Relaxed structures: amorphous SiO2/HfO2 with an oxide layer of 75% Th and 25% Ta

Each slab has the added oxide between SiO2 below and HfO2 above. Learned potentials melted, quenched and relaxed it. DFT then relaxed only its middle, for up to 12 steps.

A slab (Hf24O113Si24Ta2Th6), relaxed in r2SCAN:
169
Lattice="10.5 0 0 0 10.5 0 0 0 30" pbc="T T F"
O 6.755 5.609 5.424
O 3.919 6.022 5.415
O 9.316 6.219 5.432
O 10.026 8.776 5.431
O 8.464 3.611 5.599
O 1.366 6.71 5.597
O 8.96 0.891 5.813
Si 8.218 5.173 5.998
Si 10.4 7.28 5.999
O 2.693 2.35 6.111
Si 5.292 5.45 6.098
O 5.055 3.831 6.165
O 0.951 0.298 6.279
Si 9.948 10.167 6.281
Si 2.692 6.386 6.449
Si 8.991 2.382 6.518
O 4.995 1.237 6.806
Si 4.161 2.634 6.783
O 0.071 2.704 6.79
Si 1.38 1.749 6.877
O 3.12 7.67 7.343
O 5.299 9.043 7.417
O 2.547 5.173 7.542
O 5.401 6.365 7.465
O 8.339 5.241 7.617
O 10.437 7.407 7.63
O 9.418 9.768 7.779
Si 5.199 0.071 7.932
O 8.08 2.36 7.872
Si 4.609 7.704 8
O 3.86 3.095 8.305
O 1.715 1.569 8.44
O 6.625 0.3 8.639
Si 9.597 8.398 8.629
O 3.906 0.121 8.91
Si 3.162 4.442 8.87
O 8.208 7.57 8.898
Si 7.562 1.505 9.119
Si 8.342 5.941 9.058
Si 2.538 0.705 9.588
O 4.566 7.85 9.603
O 9.763 5.581 9.735
O 1.85 4.4 9.791
O 4.393 5.003 9.798
O 7.057 5.447 9.872
O 6.595 2.457 10.022
O 8.75 1.061 10.08
O 10.175 8.603 10.088
O 1.904 9.807 10.15
O 10.195 3.134 10.279
Si 0.371 4.605 10.408
Si 5.72 5.194 10.7
O 2.544 1.661 10.92
Si 4.176 7.6 11.146
Si 0.611 9.452 11.074
Si 9.725 1.844 11.203
O 2.697 6.956 11.262
O 10.489 0.371 11.508
Si 6.758 2.659 11.601
O 5.354 6.487 11.636
O 0.638 5.383 11.844
O 6.129 4.133 11.852
O 8.36 2.565 12.081
O 4.483 8.644 12.324
Si 1.954 1.946 12.43
O 0.835 8.454 12.373
O 5.899 1.668 12.514
O 0.351 2.492 12.493
Ta 1.602 6.708 12.856
O 2.758 3.179 13.068
O 2.022 0.667 13.434
O 7.277 9.098 13.633
O 3.326 6.366 13.669
Th 5.578 7.532 13.927
O 9.498 0.694 14.07
Si 5.774 1.899 14.13
Th 9.381 3.384 14.216
O 8.756 5.567 14.251
O 0.977 5.447 14.41
O 5.205 3.324 14.551
O 4.882 0.688 14.691
O 7.304 1.7 14.7
Th 3.264 4.322 14.83
O 1.456 8.024 14.873
Ta 8.022 10.24 14.875
Th 0.814 0.066 15.112
O 4.124 8.581 15.354
O 9.388 8.997 15.511
O 5.15 5.96 15.612
O 0.447 2.27 15.678
Th 9.823 6.578 15.794
Si 2.7 7.996 15.917
O 6.549 9.655 16.119
O 9.175 4.05 16.424
Hf 4.522 10.422 16.412
O 3.118 1.365 16.616
O 2.799 6.679 16.8
O 2.469 9.372 16.846
O 8.766 0.751 16.874
O 8.117 7.026 17.099
O 3.528 4.027 17.169
Hf 9.781 2.432 17.401
Hf 4.515 5.737 17.505
O 5.547 0.371 18.178
Hf 2.58 2.363 18.228
Th 7.551 9.537 18.201
O 0.978 3.64 18.253
O 0.369 8.09 18.347
O 0.717 0.878 18.367
O 6.184 4.664 18.37
O 5.769 7.447 18.377
Hf 7.525 6.168 18.776
Hf 1.836 9.492 18.839
O 3.093 0.544 19.353
O 9.32 2.7 19.415
O 9.327 5.571 19.39
O 3.969 2.802 19.6
O 4.025 5.731 19.589
O 3.175 8.36 19.636
O 8.269 7.874 19.703
O 8.486 0.136 19.78
Hf 0.181 4.18 20.034
Hf 4.965 0.848 20.077
Hf 10.189 7.481 20.091
Hf 10.166 0.939 20.199
Hf 5.282 4.189 20.152
Hf 4.851 7.597 20.181
O 5.837 9.477 20.509
O 0.668 9.497 20.563
O 6.221 2.4 20.655
O 1.076 2.459 20.706
O 0.986 5.974 20.662
O 6.379 5.988 20.667
O 5.005 0.714 22.288
O 10.255 0.719 22.285
O 5.009 4.215 22.288
O 10.259 4.22 22.287
O 5.011 7.72 22.291
O 10.262 7.712 22.288
O 2.28 0.714 22.481
O 7.53 0.715 22.484
O 2.284 4.215 22.483
O 7.534 4.216 22.482
O 2.289 7.714 22.482
O 7.536 7.713 22.484
Hf 1.166 2.465 22.769
Hf 6.416 2.465 22.771
Hf 1.168 5.965 22.772
Hf 6.42 5.964 22.772
Hf 1.169 9.463 22.768
Hf 6.417 9.463 22.773
Hf 3.751 0.713 23.87
Hf 9.001 0.715 23.869
Hf 3.751 4.212 23.872
Hf 9.003 4.215 23.871
Hf 3.755 7.713 23.873
Hf 9.005 7.713 23.872
O 5.043 2.464 24.24
O 10.293 2.467 24.238
O 5.046 5.962 24.241
O 10.297 5.964 24.244
O 5.046 9.465 24.245
O 10.295 9.466 24.236
O 2.602 2.462 24.298
O 7.853 2.466 24.299
O 2.605 5.965 24.302
O 7.856 5.964 24.301
O 2.604 9.462 24.297
O 7.855 9.463 24.298

A slab (Hf24O113Si24Ta2Th6), relaxed in r2SCAN:
169
Lattice="10.5 0 0 0 10.5 0 0 0 30" pbc="T T F"
O 10.09 9.16 5.303
O 9.346 1.275 5.387
O 10.116 6.56 5.372
O 9.196 4.045 5.518
O 2.081 8.043 5.612
Si 0.441 7.893 5.884
O 7.469 5.895 6.053
Si 9.2 10.285 6.079
Si 9.087 5.543 6.163
O 4.703 9.292 6.202
O 7.614 9.796 6.175
Si 9.341 2.633 6.308
O 5.853 1.203 6.369
O 4.55 5.86 6.359
Si 3.198 8.731 6.684
Si 6.062 10.117 6.714
O 5.995 3.833 6.83
Si 6.083 5.442 6.826
O 0.166 2.857 7.21
Si 6.465 2.39 7.312
O 8.076 2.392 7.287
O 2.293 9.936 7.279
O 0.282 7.858 7.526
O 10.027 10.475 7.484
O 1.754 5.787 7.627
Si 3.392 6.002 7.56
O 9.614 5.577 7.74
O 3.493 7.612 7.837
Si 1.002 10.329 8.178
O 6.267 6.156 8.269
Si 0.398 6.431 8.336
O 6.15 9.936 8.331
O 3.85 4.76 8.53
O 1.461 1.271 8.759
O 6.029 2.026 8.83
Si 0.568 2.601 8.752
O 1.45 3.807 9.346
O 1.145 9.33 9.418
Si 6.31 0.57 9.485
Si 3.023 4.028 9.743
Si 6.408 6.477 9.843
O 9.84 2.217 9.87
O 0.482 6.627 9.911
O 7.825 0.48 10.074
O 3.611 2.61 10.178
O 7.983 6.769 10.169
O 5.032 0.431 10.441
O 5.617 7.78 10.459
O 6.048 5.191 10.8
Si 9.165 1.036 10.853
Si 1.334 9.847 10.93
O 3.057 5.072 10.992
Si 3.853 1.303 11.112
O 2.546 0.342 11.216
O 10.377 10.482 11.211
Si 0.578 7.18 11.438
O 1.557 8.425 11.698
Si 8.282 6.792 11.767
O 9.633 7.592 12.001
Si 5.789 8.284 12.037
Si 6.644 4.604 12.209
O 6.696 3.053 12.335
O 8.219 5.235 12.327
O 0.91 5.879 12.327
O 8.667 1.153 12.399
Si 2.265 4.98 12.392
O 5.987 9.789 12.437
O 4.242 1.74 12.609
O 7.133 7.534 12.583
O 1.755 3.566 12.851
O 4.569 7.626 12.889
O 5.744 5.253 13.461
Th 6.455 1.138 13.608
O 3.098 5.639 13.608
O 0.898 1.39 13.762
Si 4.544 6.339 13.833
Hf 9.785 0.425 14.152
Th 10.058 4.111 14.16
Th 2.856 2.072 14.482
O 8.972 2.312 14.663
O 0.307 9.328 14.676
O 4.444 0.441 15.115
O 7.856 0.04 15.199
O 8.321 4.941 15.343
O 6.486 2.507 15.392
O 4.59 6.495 15.426
O 0.449 5.733 15.476
O 1.312 3.375 15.578
O 3.962 3.841 15.68
Th 6.1 4.735 16.104
O 10.113 0.771 16.394
Th 2.511 5.424 16.437
Hf 8.101 1.865 16.527
O 2.64 8.635 16.453
O 2.115 0.858 16.557
Hf 0.734 9.474 16.576
Ta 4.069 9.879 16.64
O 5.65 8.963 16.671
O 9.587 8.287 16.893
O 7.327 6.816 17.03
O 9.667 3.268 17.09
Ta 0.791 2.26 17.237
Th 9.361 5.911 17.212
Hf 7.632 8.865 17.215
O 7.099 3.397 17.62
O 7.752 0.382 17.938
O 2.079 3.605 17.957
O 1.084 6.423 18.041
O 4.221 0.116 18.335
O 4.488 5.123 18.399
O 1.044 9.429 18.776
O 0.407 1.672 18.948
O 7.996 8.634 19.171
O 8.279 5.272 19.286
Hf 3.523 3.477 19.365
Hf 7.097 3.53 19.584
Hf 1.165 7.611 19.628
O 5.278 2.43 19.658
Hf 8.076 0.149 20.008
O 8.281 2.118 20.031
O 3.012 7.337 20.097
O 2.752 1.83 20.188
Hf 1.177 0.431 20.282
Hf 4.467 0.59 20.273
Hf 4.581 6.228 20.315
Hf 7.963 6.882 20.438
O 9.944 7.138 20.419
O 6.066 7.446 20.4
O 3.084 4.665 20.778
O 6.191 4.791 20.848
O 2.85 9.915 20.823
O 9.851 10.135 20.811
O 6.268 10.267 20.751
O 4.564 0.748 22.438
O 1.053 0.753 22.434
O 8.064 0.753 22.436
O 1.048 6.001 22.431
O 4.564 5.998 22.433
O 8.052 6.003 22.434
O 1.053 3.477 22.624
O 4.556 3.472 22.622
O 8.054 3.477 22.626
O 1.058 8.728 22.62
O 4.561 8.725 22.626
O 8.059 8.726 22.631
Hf 2.805 4.591 22.912
Hf 6.305 4.595 22.917
Hf 9.802 4.596 22.915
Hf 2.809 9.844 22.917
Hf 6.312 9.843 22.92
Hf 9.809 9.848 22.918
Hf 1.054 2.011 24.016
Hf 4.557 2.01 24.017
Hf 8.056 2.01 24.017
Hf 1.055 7.261 24.011
Hf 4.558 7.257 24.014
Hf 8.058 7.258 24.018
O 2.806 0.719 24.384
O 6.313 0.72 24.389
O 9.809 0.72 24.391
O 2.805 3.16 24.442
O 6.302 3.161 24.446
O 9.804 3.162 24.444
O 2.806 5.968 24.376
O 6.307 5.968 24.39
O 9.803 5.969 24.386
O 2.806 8.408 24.442
O 6.306 8.41 24.448
O 9.812 8.411 24.444

A slab (Hf24O113Si24Ta2Th6), relaxed in r2SCAN:
169
Lattice="10.5 0 0 0 10.5 0 0 0 30" pbc="T T F"
O 8.869 8.301 5.478
O 10.175 5.834 5.599
O 0.759 0.532 5.735
O 6.502 7.397 5.725
O 6.655 10.052 5.728
O 0.396 3.266 5.781
O 6.299 2.237 5.864
O 8.28 4 5.879
O 0.887 8.255 6.04
Si 7.415 8.677 6.122
Si 10.03 7.358 6.166
Si 9.808 4.388 6.274
O 5.803 4.938 6.277
Si 6.811 3.659 6.471
Si 0.844 1.93 6.586
Si 6.358 0.833 6.709
Si 0.954 9.727 6.721
Si 6.037 6.415 6.92
O 2.39 1.992 7.149
O 4.859 0.7 7.425
O 2.43 9.941 7.389
O 7.738 0.859 7.608
O 4.779 7.23 7.562
O 9.678 7.114 7.729
O 10.159 9.803 7.743
O 10.222 1.77 7.785
O 7.6 8.695 7.765
Si 3.263 0.778 7.859
O 9.866 4.404 7.888
O 6.827 3.411 8.067
O 7.197 6.24 8.079
Si 9.21 0.554 8.255
Si 8.287 7.394 8.497
O 2.878 5.903 8.63
O 4.265 3.652 8.886
Si 3.914 7.117 8.905
Si 10.437 3.399 8.983
O 1.488 3.679 9.144
Si 5.807 3.3 9.348
O 3.138 0.996 9.413
O 3.013 8.386 9.403
Si 2.948 4.482 9.461
O 5.852 1.728 9.662
O 9.146 0.466 9.821
O 9.424 2.965 10.133
O 4.931 6.79 10.097
O 8.641 7.452 10.054
O 5.965 9.73 10.516
O 6.309 4.085 10.654
O 0.767 7.96 10.655
Si 2.271 8.507 10.846
Si 5.918 0.751 10.945
Si 2.914 0.963 10.993
Si 8.92 1.586 10.972
O 2.968 4.607 11.06
O 1.711 1.981 11.32
Si 9.761 7.698 11.269
O 2.198 10.059 11.376
O 7.418 1.297 11.564
O 4.412 1.05 11.695
Th 5.659 7.943 11.901
O 9.226 8.992 12.031
O 3.205 7.987 12.065
O 9.927 1.378 12.183
Si 6.334 4.544 12.238
O 9.908 6.423 12.238
O 6.686 6.09 12.365
Si 3.188 4.429 12.709
Si 0.982 2.205 12.82
O 7.582 3.74 12.942
O 4.826 4.248 12.855
O 6.469 9.789 13.236
O 2.325 3.168 13.281
O 10.369 3.433 13.342
O 2.49 5.67 13.479
Th 8.661 10.266 13.73
O 1.207 0.956 13.9
Si 8.789 3.452 14.008
Th 2.89 9.329 14.128
Th 0.36 5.942 14.159
O 4.818 7.971 14.203
O 0.852 8.292 14.428
O 8.455 1.995 14.62
O 7.943 8.439 14.782
O 9.054 4.669 15.043
Ta 6.159 8.993 15.194
O 4.462 10.156 15.427
O 3.54 2.108 15.55
O 6.784 0.361 15.729
Th 1.45 1.887 16.135
O 9.718 10.206 16.072
O 10.267 6.83 16.259
O 2.105 9.372 16.341
Ta 0.276 8.655 16.378
Hf 4.983 1.419 16.534
O 9.886 2.543 16.608
Hf 8.157 1.529 16.789
O 1.635 3.983 16.813
O 6.505 2.78 16.854
O 6.353 8.366 16.945
Th 9.771 4.546 17.703
O 4.46 0.252 18.213
O 1.512 0.754 18.159
O 4.21 2.81 18.162
O 0.705 8.534 18.241
O 7.518 0.188 18.266
O 7.603 5.355 18.27
O 4.316 5.357 18.421
O 1.024 5.794 18.505
O 4.179 8.251 18.472
O 8.372 2.668 18.616
Hf 5.965 4.105 18.58
Hf 2.534 9.404 18.626
Hf 5.966 9.272 18.659
Hf 2.488 4.215 18.752
O 0.559 3.261 19.114
O 9.223 7.854 19.701
Hf 7.772 1.321 19.934
Hf 0.95 1.54 19.941
Hf 4.326 1.552 19.908
Hf 4.22 6.753 19.922
O 6.19 7.798 19.944
O 6.07 2.632 19.962
Hf 7.829 6.509 19.97
Hf 0.545 7.022 19.958
O 2.389 7.952 20.099
O 2.705 2.702 20.196
O 2.647 0.122 20.34
O 6.02 0.098 20.392
O 9.639 0.593 20.351
O 6.009 5.291 20.387
O 2.683 5.397 20.44
O 9.562 5.407 20.387
O 0.82 1.327 22.049
O 4.324 1.322 22.049
O 7.828 1.326 22.053
O 0.824 6.578 22.061
O 4.326 6.573 22.058
O 7.831 6.575 22.057
O 4.323 4.046 22.247
O 0.828 9.297 22.249
O 4.329 9.296 22.243
O 7.832 9.298 22.247
O 7.829 4.049 22.252
O 0.827 4.051 22.257
Hf 2.577 5.164 22.545
Hf 6.076 5.164 22.538
Hf 9.578 5.167 22.546
Hf 2.578 10.413 22.529
Hf 6.08 10.413 22.532
Hf 9.579 10.417 22.535
Hf 0.825 2.575 23.639
Hf 4.324 2.575 23.634
Hf 7.826 2.578 23.639
Hf 0.829 7.831 23.644
Hf 4.33 7.829 23.639
Hf 7.831 7.829 23.64
O 2.574 1.282 24
O 6.075 1.282 24.005
O 9.576 1.284 24.01
O 2.578 6.536 24.015
O 6.081 6.533 24.01
O 9.578 6.537 24.019
O 2.578 3.724 24.072
O 6.073 3.724 24.062
O 9.575 3.726 24.071
O 2.581 8.978 24.062
O 6.079 8.976 24.061
O 9.579 8.98 24.067

A slab (Hf24O113Si24Ta2Th6), relaxed in r2SCAN:
169
Lattice="10.5 0 0 0 10.5 0 0 0 30" pbc="T T F"
O 4.819 0.511 5.49
O 5.513 8.206 5.642
O 2.461 5.691 5.653
O 10.147 10.12 5.73
O 2.208 0.648 5.818
O 3.628 3.132 5.844
O 5.112 5.533 5.83
O 7.657 6.452 5.795
O 1.726 8.403 5.757
O 7.354 10.024 5.758
O 10.402 6.494 6.024
Si 5.764 9.775 6.085
Si 3.611 1.467 6.166
Si 6.106 6.777 6.233
Si 1.202 9.896 6.236
Si 3.704 4.766 6.256
Si 1.471 6.856 6.291
Si 8.765 9.824 6.574
Si 8.962 6.721 6.765
O 8.879 8.307 7.17
O 5.441 9.821 7.692
O 8.666 0.412 7.764
O 3.866 1.414 7.767
O 6.324 6.992 7.839
O 1.096 9.805 7.841
O 8.414 3.063 7.912
O 3.632 4.993 7.877
O 1.766 6.825 7.9
O 8.94 5.704 8.045
Si 5.03 0.634 8.583
O 6.371 1.542 8.634
Si 7.987 1.631 8.561
Si 3.048 6.274 8.722
Si 8.961 4.293 8.842
O 4.09 7.516 8.92
O 0.04 3.918 9.202
Si 5.645 7.107 9.283
Si 0.933 10.359 9.301
O 0.678 1.37 9.512
O 5.642 5.651 9.929
O 4.545 0.654 10.13
O 8.456 1.513 10.108
O 7.961 4.417 10.121
Si 0.879 2.927 10.179
O 2.575 5.784 10.161
O 6.459 8.129 10.209
O 2.49 2.969 10.405
O 5.562 3.172 10.441
O 1.071 9.239 10.362
Si 6.435 4.506 10.762
Si 5.083 1.834 11.202
O 8.108 9.73 11.341
Si 7.986 0.856 11.549
Si 7.228 8.414 11.619
O 0.591 3.117 11.743
Si 2.71 6.125 11.724
O 6.415 1.19 11.883
Si 1.494 8.784 11.926
O 1.476 7.158 12.034
Si 2.332 3.072 12.146
O 8.129 7.182 12.148
O 3.042 9.245 12.056
O 3.928 2.213 12.304
O 6.329 4.809 12.324
O 4.077 6.802 12.259
O 2.736 4.69 12.508
O 8.997 1.289 12.679
O 6.075 8.737 12.718
O 0.59 9.573 12.916
Ta 4.322 8.631 13.331
O 9.206 5.042 13.614
Si 8.497 6.48 13.597
O 1.938 2.543 13.653
Th 4.979 5.19 14.082
O 9.62 7.478 14.289
Th 9.887 0.2 14.412
O 7.099 6.458 14.502
O 4.058 10.07 14.486
O 5.703 3.137 14.729
O 3.993 7.442 14.75
O 7.863 9.737 14.712
Th 3.647 1.865 15.049
Th 10.376 3.753 15.041
O 8.689 2.295 15.213
O 3.199 4.112 15.548
O 0.784 1.536 15.617
Si 10.172 7.459 15.836
O 0.903 8.503 15.935
Hf 7.073 2.862 16.22
O 0.097 5.94 16.287
O 5.327 5.481 16.416
O 6.478 0.77 16.522
O 8.024 4.617 16.485
Ta 7.624 9.707 16.525
Hf 7.126 6.377 16.624
O 8.744 7.807 16.625
O 2.978 0.57 16.685
Th 3.147 8.833 16.722
O 6.18 8.341 16.858
O 9.331 10.468 16.879
O 5.01 2.723 17.299
O 0.059 3.459 17.283
Hf 3.85 4.469 17.456
Th 0.906 1.233 17.849
O 2.247 5.744 18.18
O 2.473 2.939 18.29
Hf 0.354 5.205 18.278
O 4.05 7.403 18.26
O 7.443 2.514 18.351
O 1.871 9.66 18.488
Hf 5.799 1.241 18.582
O 6.934 6.484 18.667
O 7.225 9.896 18.662
O 4.61 9.973 18.72
O 9.838 6.771 19.006
Hf 5.837 8.238 19.041
O 4.287 4.689 19.494
O 9.683 1.118 19.696
O 9.637 4.361 19.741
O 4.755 1.887 20.047
Hf 3.204 6.417 20.032
Hf 8.387 2.89 20.078
Hf 8.334 6.183 20.114
Hf 3.058 9.716 20.121
Hf 3.157 3.007 20.169
Hf 8.485 10.119 20.196
O 2.128 1.085 20.496
O 7.22 1.06 20.621
O 1.958 4.712 20.639
O 1.975 8.045 20.609
O 4.577 8.037 20.57
O 7.5 8.145 20.57
O 7.251 4.501 20.653
O 3.171 2.845 22.25
O 3.166 6.344 22.249
O 8.423 2.846 22.268
O 8.418 6.349 22.267
O 3.172 9.858 22.251
O 8.427 9.855 22.268
O 0.641 2.845 22.454
O 5.897 2.848 22.46
O 0.638 6.345 22.45
O 5.893 6.349 22.454
O 0.644 9.847 22.456
O 5.898 9.85 22.459
Hf 1.758 1.097 22.736
Hf 1.754 4.596 22.733
Hf 7.009 4.598 22.75
Hf 1.753 8.096 22.732
Hf 7.013 1.099 22.753
Hf 7.008 8.099 22.751
Hf 4.418 2.847 23.84
Hf 4.417 6.347 23.838
Hf 9.672 6.344 23.849
Hf 4.421 9.851 23.839
Hf 9.675 2.843 23.85
Hf 9.677 9.846 23.851
O 3.127 1.102 24.211
O 8.381 1.098 24.229
O 3.124 4.599 24.207
O 8.377 4.597 24.224
O 3.124 8.1 24.201
O 8.378 8.098 24.224
O 0.325 1.095 24.271
O 5.567 1.097 24.273
O 0.32 4.594 24.268
O 5.563 4.6 24.268
O 0.32 8.092 24.266
O 5.563 8.098 24.269

A slab (Hf24O113Si24Ta2Th6), relaxed in r2SCAN:
169
Lattice="10.5 0 0 0 10.5 0 0 0 30" pbc="T T F"
O 3.032 5.545 5.496
O 1.016 7.548 5.531
O 3.666 2.724 5.573
O 10.329 9.98 5.722
O 8.821 7.913 5.798
O 6.169 8.656 5.921
O 4.324 0.111 5.958
O 1.853 0.997 6.104
O 9.912 2.078 6.218
O 6.963 6.157 6.161
Si 2.386 6.914 6.178
O 3.54 8.05 6.159
Si 10.304 8.427 6.2
Si 3.625 4.202 6.263
Si 3.38 1.358 6.425
Si 0.332 0.782 6.54
Si 7.364 7.682 6.465
Si 4.714 9.126 6.502
O 7.902 3.769 6.65
O 5.187 4.408 6.63
O 10.488 4.592 6.941
Si 6.7 4.818 7.007
Si 9.413 3.357 7.085
O 2.556 3.998 7.486
O 1.871 6.428 7.662
O 10.494 8.426 7.83
Si 1.29 4.928 7.898
O 3.558 1.579 8.032
O 0.295 0.471 8.143
O 7.48 7.823 8.064
O 4.841 9.188 8.104
O 9.469 2.91 8.646
O 6.757 5.049 8.618
O 4.835 6.561 8.631
Si 10.331 9.633 8.919
O 4.723 3.605 9.246
Si 4.867 8.035 9.281
O 0.859 4.446 9.372
Si 5.382 5.169 9.393
O 8.801 9.492 9.504
Si 7.694 8.284 9.606
Si 10.427 3.225 9.944
Th 3.227 0.595 9.952
O 6.158 8.586 10.101
O 3.51 8.082 10.217
O 0.231 1.672 10.318
O 3.226 5.374 10.295
O 0.763 9.722 10.268
O 2.618 2.59 10.386
Si 3.657 3.778 10.567
O 8.117 7.168 10.7
O 5.863 5.683 10.856
Si 3.061 6.766 11.184
Si 0.279 0.448 11.346
O 10.159 3.772 11.427
O 4.753 0.335 11.475
Si 7.176 6.213 11.675
O 1.534 6.875 11.733
O 4.258 3.698 12.033
O 8.042 4.908 11.999
O 1.736 0.655 12.082
O 9.597 0.23 12.336
O 3.907 6.717 12.503
Si 9.447 4.513 12.66
Si 5.061 0.038 13.06
O 6.612 6.756 13.064
O 10.223 5.84 13.194
Si 1.266 6.357 13.276
O 5.12 8.983 13.523
Si 2.013 0.806 13.697
O 3.568 0.355 13.77
Th 4.6 4.999 13.808
O 6.137 0.852 13.903
O 9.297 3.572 13.956
O 2.119 5.178 14.039
O 6.501 3.642 14.121
O 1.774 2.276 14.325
O 1.358 7.477 14.466
O 8.05 8.918 14.485
O 1.145 10.225 14.483
Th 9.216 0.155 14.627
Hf 6.418 7.88 14.772
O 4.126 3.192 15.22
O 4.535 6.936 15.189
Ta 7.848 3.735 15.293
Th 3.242 8.812 15.255
O 7.555 5.75 15.363
O 8.064 1.822 15.605
Si 2.719 2.522 15.669
O 5.294 9.507 16.141
Th 5.579 1.442 16.155
O 3.155 1.083 16.261
Th 1.102 5.856 16.312
O 2.062 3.582 16.715
O 9.564 4.635 16.73
O 6.89 7.759 16.842
O 9.608 10.059 16.785
O 6.637 3.483 16.886
O 2.332 7.774 17.111
Hf 8.147 6.292 17.169
O 9.836 7.378 17.255
O 6.619 0.578 18.095
Hf 6.048 9.06 18.165
Ta 9.841 9.112 18.339
O 4.514 2.34 18.388
O 1.143 5.176 18.434
O 4.342 4.817 18.521
O 4.141 9.938 18.512
O 1.095 10.171 18.489
O 7.808 5.096 18.666
Hf 2.749 3.525 18.791
Hf 9.618 3.901 18.767
Hf 2.557 8.77 18.948
O 8.054 9.088 18.939
O 0.654 2.578 18.994
Hf 6.257 3.575 18.971
O 8.273 2.52 19.159
O 5.291 7.535 19.151
O 0.476 7.929 19.48
Hf 7.671 0.694 19.943
Hf 4.485 0.893 19.998
Hf 1.054 0.937 20.096
Hf 4.495 6.047 20.092
O 9.676 0.021 20.225
O 2.795 2.063 20.199
Hf 1.036 6.155 20.21
O 2.798 7.255 20.194
O 6.127 2.06 20.355
O 2.631 4.75 20.521
O 9.939 4.844 20.475
O 6.065 10.006 20.486
O 5.989 4.765 20.57
O 2.619 10.075 20.582
O 0.904 0.749 22.209
O 7.914 0.745 22.213
O 4.411 0.751 22.204
O 0.901 5.997 22.209
O 4.41 5.996 22.205
O 7.906 5.995 22.209
O 0.905 3.472 22.398
O 4.408 3.475 22.398
O 7.905 3.468 22.398
O 0.909 8.724 22.4
O 4.413 8.726 22.389
O 7.915 8.721 22.4
Hf 2.655 4.592 22.691
Hf 6.159 4.592 22.692
Hf 9.654 4.591 22.691
Hf 2.662 9.844 22.687
Hf 6.165 9.844 22.687
Hf 9.662 9.844 22.698
Hf 0.907 2.007 23.79
Hf 4.409 2.009 23.787
Hf 7.907 2.007 23.793
Hf 0.906 7.258 23.789
Hf 4.409 7.261 23.782
Hf 7.908 7.256 23.791
O 2.663 0.72 24.154
O 6.159 0.72 24.156
O 9.662 0.719 24.17
O 2.656 3.16 24.218
O 6.157 3.161 24.222
O 9.655 3.159 24.218
O 2.656 5.972 24.155
O 6.159 5.97 24.161
O 9.656 5.967 24.161
O 2.662 8.411 24.212
O 6.157 8.411 24.212
O 9.659 8.409 24.225
